Relaxed structures: I4/mmm In(101) on Pa-3 CuS2(100)

10 cells of In(101) on 3 of CuS2(100), with [1-3-1] along [010]; the film is strained by +4.0% and +0.4% in the plane and −3.6% along its normal. The learned potential PET-MAD placed the film on the substrate, for up to three pairs of terminations. DFT then relaxed up to 6 Å on each side of the interface, with the rest of the substrate held and the rest of the film rigid, and the same atoms of each slab alone.

The interface (Cu24In50S48), relaxed in r2SCAN+rVV10:
122
Lattice="5.7607 0 0 0 17.2821 0 0 0 35.84" pbc="T T F"
S 5.145 0.732 6.632
S 3.494 3.613 6.633
S 5.145 6.493 6.632
S 3.494 9.374 6.633
S 5.145 12.254 6.632
S 3.494 15.134 6.633
Cu 2.983 0.067 7.427
Cu 5.649 2.946 7.426
Cu 2.983 5.828 7.427
Cu 5.649 8.707 7.426
Cu 2.983 11.588 7.427
Cu 5.649 14.468 7.426
S 2.281 2.369 7.699
S 0.596 5.249 7.7
S 2.281 8.13 7.699
S 0.596 11.009 7.7
S 2.281 13.89 7.699
S 0.596 16.77 7.7
S 5.156 2.273 9.607
S 3.484 5.155 9.607
S 5.156 8.034 9.607
S 3.484 10.916 9.607
S 5.156 13.795 9.607
S 3.484 16.676 9.607
Cu 2.853 2.876 10.108
Cu 0.025 5.757 10.108
Cu 2.853 8.636 10.108
Cu 0.025 11.518 10.108
Cu 2.853 14.397 10.108
Cu 0.025 17.279 10.108
S 2.293 0.591 10.732
S 0.588 3.469 10.73
S 2.293 6.351 10.732
S 0.588 9.23 10.73
S 2.293 12.112 10.732
S 0.588 14.991 10.73
S 5.181 0.586 12.445
S 3.462 3.467 12.403
S 5.179 6.356 12.427
S 3.459 9.23 12.438
S 5.178 12.114 12.406
S 3.461 14.998 12.436
Cu 5.734 2.877 13.032
Cu 2.898 5.763 13.03
Cu 5.73 8.639 13.027
Cu 2.903 11.523 13.033
Cu 5.741 14.403 13.042
Cu 2.908 17.279 13.033
S 2.274 2.276 13.539
S 0.603 10.916 13.538
S 0.597 5.162 13.571
S 2.266 8.044 13.577
S 2.281 13.809 13.584
S 0.61 16.679 13.586
S 5.133 2.305 15.43
S 3.499 5.191 15.351
S 3.497 10.939 15.417
S 5.131 13.828 15.394
S 5.142 8.065 15.464
S 3.493 16.709 15.473
Cu 2.837 2.939 15.71
Cu 0.029 11.572 15.708
Cu 0.028 0.008 15.779
Cu 0.043 5.802 15.782
Cu 2.841 8.646 15.774
Cu 2.834 14.442 15.804
S 2.22 0.727 16.442
S 0.619 3.567 16.475
S 2.263 6.391 16.498
S 0.638 9.363 16.457
S 2.243 12.194 16.458
S 0.614 15.028 16.543
In 2.995 4.705 18.715
In 5.631 6.527 18.675
In 2.869 8.374 18.725
In 3.055 15.175 18.678
In 5.632 13.304 18.753
In 5.756 17.044 18.762
In 3.014 1.368 18.961
In 5.574 10.032 18.971
In 2.765 11.671 19.03
In 0.102 3.024 19.064
In 2.027 6.518 21.306
In 2.037 13.49 21.508
In 4.947 15.126 21.484
In 2.044 16.81 21.461
In 4.933 4.845 21.576
In 4.918 8.186 21.576
In 2.034 9.888 21.623
In 4.979 1.264 21.71
In 2.112 3.101 21.671
In 4.985 11.718 21.707
In 1.167 1.314 24.21
In 4.047 3.043 24.21
In 1.167 4.771 24.21
In 4.047 6.499 24.21
In 1.167 8.227 24.21
In 4.047 9.956 24.21
In 1.167 11.684 24.21
In 4.047 13.412 24.21
In 1.167 15.14 24.21
In 4.047 16.868 24.21
In 3.105 1.339 26.75
In 0.224 3.067 26.75
In 3.105 4.795 26.75
In 0.224 6.524 26.75
In 3.105 8.252 26.75
In 0.224 9.98 26.75
In 3.105 11.708 26.75
In 0.224 13.437 26.75
In 3.105 15.165 26.75
In 0.224 16.893 26.75
In 5.053 1.341 29.395
In 2.173 3.069 29.395
In 5.053 4.798 29.395
In 2.173 6.526 29.395
In 5.053 8.254 29.395
In 2.173 9.982 29.395
In 5.053 11.71 29.395
In 2.173 13.439 29.395
In 5.053 15.167 29.395
In 2.173 16.895 29.395

The strained slab of I4/mmm In(101) alone (In50), relaxed in r2SCAN+rVV10:
50
Lattice="5.7607 0 0 0 17.2821 0 0 0 24" pbc="T T F"
In 3.042 1.285 6.763
In 0.162 3.013 6.763
In 3.042 4.741 6.763
In 0.162 6.469 6.763
In 3.042 8.198 6.763
In 0.162 9.926 6.763
In 3.042 11.654 6.763
In 0.162 13.382 6.763
In 3.042 15.11 6.763
In 0.162 16.839 6.763
In 4.973 1.297 9.426
In 2.092 3.025 9.426
In 4.973 4.754 9.426
In 2.092 6.482 9.426
In 4.973 8.21 9.426
In 2.092 9.938 9.426
In 4.973 11.666 9.426
In 2.092 13.395 9.426
In 4.973 15.123 9.426
In 2.092 16.851 9.426
In 1.16 1.313 11.995
In 4.04 3.042 11.995
In 1.16 4.77 11.995
In 4.04 6.498 11.995
In 1.16 8.226 11.995
In 4.04 9.954 11.995
In 1.16 11.683 11.995
In 4.04 13.411 11.995
In 1.16 15.139 11.995
In 4.04 16.867 11.995
In 3.098 1.338 14.535
In 0.217 3.066 14.535
In 3.098 4.795 14.535
In 0.217 6.523 14.535
In 3.098 8.251 14.535
In 0.217 9.979 14.535
In 3.098 11.707 14.535
In 0.217 13.435 14.535
In 3.098 15.164 14.535
In 0.217 16.892 14.535
In 5.046 1.34 17.179
In 2.166 3.068 17.179
In 5.046 4.797 17.179
In 2.166 6.525 17.179
In 5.046 8.253 17.179
In 2.166 9.981 17.179
In 5.046 11.71 17.179
In 2.166 13.438 17.179
In 5.046 15.166 17.179
In 2.166 16.894 17.179
